Relaxed crystal structures

Ca3Pd2Bi3 (Cmcm), relaxed in r2SCAN+rVV10:
{"group": "Cmcm", "cell": {"a": 4.654, "b": 11.337, "c": 15.738}, "sites": [["Ca", "4c", 0, 0.1436, 0.25], ["Ca", "8f", 0, 0.417, 0.1105], ["Pd", "8f", 0, 0.2972, 0.6078], ["Bi", "4c", 0, 0.8502, 0.25], ["Bi", "8f", 0, 0.1284, 0.0346]]}

Ca10Pb3Bi3 (P-62m), relaxed in r2SCAN+rVV10:
{"group": "P-62m", "cell": {"a": 9.276, "c": 6.995}, "sites": [["Ca", "3f", 0.2742, 0, 0], ["Ca", "3g", 0.7243, 0, 0.5], ["Ca", "4h", "1/3", "2/3", 0.2423], ["Pb", "3f", 0.6243, 0, 0], ["Bi", "3g", 0.3781, 0, 0.5]]}

CaZrBi (P4/nmm), relaxed in r2SCAN+rVV10:
{"group": "P4/nmm", "origin": 2, "cell": {"a": 4.428, "c": 8.427}, "sites": [["Ca", "2c", 0.25, 0.25, 0.3409], ["Zr", "2a", 0.75, 0.25, 0], ["Bi", "2c", 0.25, 0.25, 0.7366]]}

CaZrBi (I4/mmm), relaxed in r2SCAN+rVV10:
{"group": "I4/mmm", "cell": {"a": 4.425, "c": 16.976}, "sites": [["Ca", "4e", 0, 0, 0.328], ["Zr", "4c", 0, 0.5, 0], ["Bi", "4e", 0, 0, 0.1315]]}

CaAg2Bi2 (Cmcm), relaxed in r2SCAN+rVV10:
{"group": "Cmcm", "cell": {"a": 4.584, "b": 23.693, "c": 4.59}, "sites": [["Ca", "4c", 0, 0.1404, 0.25], ["Ag", "4c", 0, 0.5348, 0.25], ["Ag", "4c", 0, 0.9644, 0.25], ["Bi", "4c", 0, 0.3881, 0.25], ["Bi", "4c", 0, 0.7489, 0.25]]}

CaAg2Bi2 (P4/nmm), relaxed in r2SCAN+rVV10:
{"group": "P4/nmm", "origin": 2, "cell": {"a": 4.641, "c": 12.543}, "sites": [["Ca", "2c", 0.25, 0.25, 0.2264], ["Ag", "2a", 0.75, 0.25, 0], ["Ag", "2c", 0.25, 0.25, 0.6441], ["Bi", "2b", 0.75, 0.25, 0.5], ["Bi", "2c", 0.25, 0.25, 0.8607]]}

Ca2Au2Bi (Cmmm), relaxed in r2SCAN+rVV10:
{"group": "Cmmm", "cell": {"a": 4.617, "b": 14.968, "c": 3.591}, "sites": [["Ca", "4i", 0, 0.1301, 0], ["Au", "4j", 0, 0.2998, 0.5], ["Bi", "2c", 0.5, 0, 0.5]]}

Ca2Au2Bi (P4/mbm), relaxed in r2SCAN+rVV10:
{"group": "P4/mbm", "cell": {"a": 8.213, "c": 3.641}, "sites": [["Ca", "4h", 0.1738, 0.6738, 0.5], ["Au", "4g", 0.3798, 0.8798, 0], ["Bi", "2a", 0, 0, 0]]}

CaTlBi2 (P4/mmm), relaxed in r2SCAN+rVV10:
{"group": "P4/mmm", "cell": {"a": 4.946, "c": 4.865}, "sites": [["Ca", "1a", 0, 0, 0], ["Tl", "1c", 0.5, 0.5, 0], ["Bi", "2e", 0, 0.5, 0.5]]}

CaTl2Bi (P4/mmm), relaxed in r2SCAN+rVV10:
{"group": "P4/mmm", "cell": {"a": 4.712, "c": 5.274}, "sites": [["Ca", "1a", 0, 0, 0], ["Bi", "1c", 0.5, 0.5, 0], ["Tl", "2e", 0, 0.5, 0.5]]}
